Relaxed point defects in Ti5Al2C3 (R-3m)

Each is one defect in a periodic cell, named by the atoms that it adds and removes. Nearby atoms may have rearranged, and its site needn't be the most stable one. Unless it was free, the lattice is the bulk crystal's, which may come from another functional.

Cr in place of one Ti atom (Al18C27CrTi44), relaxed in PBEsol:
90
Lattice="-3.0453 3.5164 16.0715 -7.6133 -4.3955 16.0715 -1.5227 -0.8791 32.1429" pbc="T T T"
Ti -3.043 -1.757 6.909
Ti -1.522 0.882 6.908
C -1.521 -0.878 8.044
Al -3.061 -1.767 11.44
Al -1.467 0.849 11.498
Ti -4.564 -2.635 13.721
Ti -3.03 0.006 13.707
C -6.093 -3.518 14.776
C -4.565 -0.871 14.776
C -1.483 -0.856 14.77
C -3.039 1.758 14.785
Ti -3.03 -1.749 16.052
C -4.565 -2.636 17.329
C -3.042 0.001 17.341
Ti -6.088 -3.515 18.402
Ti -4.567 -0.88 18.402
Ti -1.52 -0.878 18.412
Ti -3.042 1.758 18.413
Al -7.61 -4.394 20.702
Al -6.087 -1.755 20.701
Al -3.042 -1.757 20.702
Al -4.566 0.881 20.703
Ti -6.086 -3.514 22.98
Ti -7.61 -0.877 22.981
Ti -4.565 -0.878 22.983
Ti -1.52 -0.878 22.982
Ti -3.043 1.757 22.979
C -7.61 -2.634 24.115
C -4.566 -2.636 24.121
C -6.085 0 24.12
C -3.042 0.003 24.121
Ti -7.61 -4.394 25.241
Ti -6.09 -1.759 25.263
Ti -3.042 -1.757 25.252
Ti -4.565 0.884 25.263
Al -7.611 -0.859 27.511
Al -4.561 -0.881 27.524
Al -1.525 -0.88 27.523
Al -6.143 -3.547 27.569
Al -3.044 1.822 27.569
Ti -9.13 -1.767 29.778
Ti -6.088 -1.767 29.778
Ti -3.041 -1.756 29.785
Ti -4.555 0.889 29.778
Cr -7.608 -4.392 29.906
C -7.61 -2.677 30.842
C -6.082 -0.001 30.848
C -4.567 -2.637 30.856
C -3.042 0.005 30.856
Ti -9.133 -3.515 32.134
Ti -6.088 -3.515 32.134
Ti -7.611 -0.893 32.123
Ti -4.562 -0.879 32.129
Ti -1.523 -0.88 32.129
C -7.611 -4.394 33.424
C -9.133 -1.757 33.413
C -6.088 -1.757 33.413
C -3.043 -1.757 33.416
C -4.565 0.881 33.413
Ti -7.612 -2.638 34.484
Ti -4.569 -2.638 34.484
Ti -6.091 0.001 34.473
Ti -3.044 0.003 34.485
Al -9.132 -3.516 36.775
Al -6.088 -3.515 36.774
Al -7.609 -0.877 36.772
Al -4.565 -0.878 36.774
Ti -7.61 -2.636 39.052
Ti -6.088 0.002 39.055
C -7.613 -4.395 40.191
C -9.132 -1.757 40.187
C -6.088 -1.754 40.191
C -4.564 0.88 40.193
Ti -9.134 -3.512 41.334
Ti -6.088 -3.515 41.322
Ti -7.614 -0.878 41.335
Ti -4.562 -0.879 41.335
Al -7.594 -2.646 43.583
Al -6.089 0.007 43.595
Ti -9.141 -3.507 45.85
Ti -7.619 -0.872 45.85
C -9.169 -1.735 46.913
Ti -10.656 -2.635 48.206
Ti -7.624 -2.628 48.195
Ti -6.088 0.005 48.2
C -9.134 -3.515 49.485
C -7.611 -0.878 49.484
Ti -9.136 -1.757 50.556
Al -10.656 -2.634 52.846
Ti -10.653 -2.638 57.406
